Relaxed crystal structures

ZrOS (Pnma), relaxed in PBE:
{"group": "Pnma", "cell": {"a": 6.269, "b": 3.511, "c": 8.135}, "sites": [["Zr", "4c", 0.1977, 0.25, 0.092], ["O", "4c", 0.3672, 0.25, 0.4622], ["S", "4c", 0.0302, 0.75, 0.3303]]}

LaPS (Pnma), relaxed in PBE:
{"group": "Pnma", "cell": {"a": 17.532, "b": 3.854, "c": 4.065}, "sites": [["La", "4c", 0.1427, 0.25, 0.2845], ["P", "4c", 0.0041, 0.25, 0.8276], ["S", "4c", 0.3147, 0.25, 0.2813]]}

LiSrP (Pnma), relaxed in PBE:
{"group": "Pnma", "cell": {"a": 7.447, "b": 4.386, "c": 8.007}, "sites": [["Sr", "4c", 0.01, 0.25, 0.1997], ["Li", "4c", 0.1471, 0.25, 0.5658], ["P", "4c", 0.2776, 0.25, 0.9034]]}

PrSeCl (Pnma), relaxed in PBE:
{"group": "Pnma", "cell": {"a": 7.615, "b": 4.306, "c": 9.136}, "sites": [["Pr", "4c", 0.2568, 0.25, 0.1339], ["Cl", "4c", 0.3643, 0.25, 0.44], ["Se", "4c", 0.0415, 0.75, 0.3307]]}

NdSeCl (Pnma), relaxed in PBE:
{"group": "Pnma", "cell": {"a": 7.571, "b": 4.27, "c": 9.075}, "sites": [["Nd", "4c", 0.2564, 0.25, 0.1344], ["Cl", "4c", 0.3637, 0.25, 0.4401], ["Se", "4c", 0.041, 0.75, 0.3311]]}

LaSeBr (Pnma), relaxed in PBE:
{"group": "Pnma", "cell": {"a": 7.834, "b": 4.521, "c": 9.545}, "sites": [["La", "4c", 0.2789, 0.25, 0.1215], ["Br", "4c", 0.3656, 0.25, 0.4331], ["Se", "4c", 0.0331, 0.75, 0.333]]}

LaHSe (Pnma), relaxed in PBE:
{"group": "Pnma", "cell": {"a": 7.18, "b": 4.202, "c": 7.869}, "sites": [["La", "4c", 0.2083, 0.25, 0.0873], ["H", "4c", 0.3614, 0.25, 0.4415], ["Se", "4c", 0.0006, 0.75, 0.3027]]}

PrSeI (Pnma), relaxed in PBE:
{"group": "Pnma", "cell": {"a": 8.507, "b": 4.872, "c": 9.054}, "sites": [["Pr", "4c", 0.1978, 0.25, 0.1138], ["Se", "4c", 0.3498, 0.25, 0.425], ["I", "4c", 0.0347, 0.75, 0.3389]]}

LiCaSb (Pnma), relaxed in PBE:
{"group": "Pnma", "cell": {"a": 7.669, "b": 4.634, "c": 8.356}, "sites": [["Ca", "4c", 0.011, 0.25, 0.2009], ["Li", "4c", 0.1505, 0.25, 0.5713], ["Sb", "4c", 0.269, 0.25, 0.8989]]}
